Relaxed structures from a DFT study of a neutral Al atom on Ga's site in clean GaN(000-1)-2×2 with Ga adatoms

They can include metastable forms and reference structures, such as a clean host or a free molecule. Learned potentials proposed many of the starting structures, and made any amorphous part.

A slab (AlGa62H18N63), relaxed in r2SCAN+rVV10 with the first 45 atoms held:
144
Lattice="11.0051 0 0 -5.5026 9.5307 0 0 0 27.5" pbc="T T F"
H 3.243 0.852 6
H 8.646 2.382 6
H -0.883 3.12 6
H -2.26 4.028 6
H 3.143 5.559 6
H 4.619 6.297 6
H 3.243 7.205 6
H -2.359 8.736 6
H -0.883 9.474 6
N 3.668 0 6.337
N -1.834 3.177 6.337
N 3.668 6.354 6.337
H 9.171 0 6.707
H 0.917 1.588 6.707
H 6.42 1.588 6.707
H 3.668 3.177 6.707
H 0.917 4.765 6.707
H 6.42 4.765 6.707
H -1.834 6.354 6.707
H -4.585 7.942 6.707
H 0.917 7.942 6.707
Ga 3.668 0 8.277
Ga 9.171 0 8.277
Ga 0.917 1.588 8.277
Ga 6.42 1.588 8.277
Ga -1.834 3.177 8.277
Ga 3.668 3.177 8.277
Ga 0.917 4.765 8.277
Ga 6.42 4.765 8.277
Ga -1.834 6.354 8.277
Ga 3.668 6.354 8.277
Ga -4.585 7.942 8.277
Ga 0.917 7.942 8.277
N 1.834 0 8.915
N 7.337 0 8.915
N -0.917 1.588 8.915
N 4.586 1.588 8.915
N 1.834 3.177 8.915
N 7.337 3.177 8.915
N -0.917 4.765 8.915
N 4.585 4.765 8.915
N -3.668 6.354 8.915
N 1.834 6.354 8.915
N -0.917 7.942 8.915
N 4.585 7.942 8.915
Ga 7.337 0.002 10.848
Ga -3.668 6.354 10.848
Ga -0.919 1.591 10.86
Ga 4.58 1.593 10.872
Ga 1.843 3.178 10.852
Ga 7.341 3.175 10.859
Ga -0.918 4.763 10.868
Ga 4.578 4.761 10.864
Ga 1.837 6.353 10.859
Ga -0.921 7.945 10.86
Ga 4.584 7.939 10.868
Ga -3.665 9.529 10.859
N 9.17 0.003 11.505
N 0.918 1.588 11.493
N 6.421 1.59 11.504
N 9.169 3.174 11.51
N 0.921 4.766 11.504
N 6.418 4.764 11.492
N 3.667 6.35 11.509
N -1.835 6.357 11.505
N -4.583 7.943 11.504
N 0.916 7.942 11.493
N -1.836 9.529 11.51
N 3.667 3.18 11.553
Ga 9.168 0.005 13.449
Ga 0.926 1.594 13.429
Ga 6.418 1.593 13.449
Ga 0.932 4.76 13.448
Ga 6.41 4.76 13.429
Ga -1.837 6.359 13.449
Ga -4.579 7.941 13.448
Ga 0.917 7.942 13.428
Ga 3.666 0.004 13.454
Al 3.666 3.18 13.451
Ga 9.168 3.171 13.453
Ga 3.665 6.338 13.453
N 4.563 1.627 14.038
N 1.827 0.01 14.101
N -0.897 1.589 14.1
N 1.874 3.165 14.082
N 7.331 3.188 14.1
N 4.575 4.724 14.083
N -0.911 4.764 14.053
N 7.326 6.337 14.098
N 1.827 6.366 14.1
N -0.906 7.947 14.1
N 4.584 7.936 14.053
N 1.824 9.523 14.098
Ga 4.583 1.592 15.967
Ga 1.826 3.153 16.042
Ga -0.916 4.764 15.976
Ga 4.61 4.76 16.043
Ga 4.586 7.941 15.976
Ga 1.821 0.022 16.052
Ga -0.889 1.588 16.052
Ga 7.324 3.199 16.052
Ga 7.323 6.329 16.051
Ga 1.821 6.376 16.051
Ga -0.89 7.942 16.052
Ga 1.82 9.507 16.051
N 3.671 0.004 16.608
N 6.415 1.588 16.609
N -1.833 3.178 16.612
N 3.67 3.174 16.617
N 0.918 4.761 16.608
N -1.833 6.351 16.611
N 3.671 6.351 16.608
N 6.419 7.941 16.612
N 3.669 9.528 16.611
N 0.919 1.59 16.847
N 6.417 4.764 16.847
N 0.918 7.941 16.85
Ga 3.73 0.106 18.53
Ga 6.297 1.587 18.53
Ga 3.73 3.07 18.536
Ga -1.773 3.281 18.533
Ga 0.798 4.762 18.53
Ga -1.773 6.247 18.532
Ga 3.73 6.455 18.53
Ga 6.298 7.941 18.533
Ga 3.729 9.424 18.532
Ga 0.918 1.589 18.935
Ga 6.419 4.764 18.935
Ga 0.918 7.941 18.935
N 4.586 1.587 19.226
N -0.915 4.764 19.221
N 4.585 7.939 19.221
N 7.397 0.103 19.296
N 9.968 1.587 19.297
N 7.397 3.072 19.296
N 1.895 3.28 19.3
N 4.466 4.764 19.3
N 1.895 6.248 19.295
N -3.608 6.456 19.297
N -1.037 7.942 19.296
N -3.608 9.426 19.296
Ga 8.253 1.587 20.238
Ga 2.751 4.766 20.241
Ga -2.75 7.942 20.239
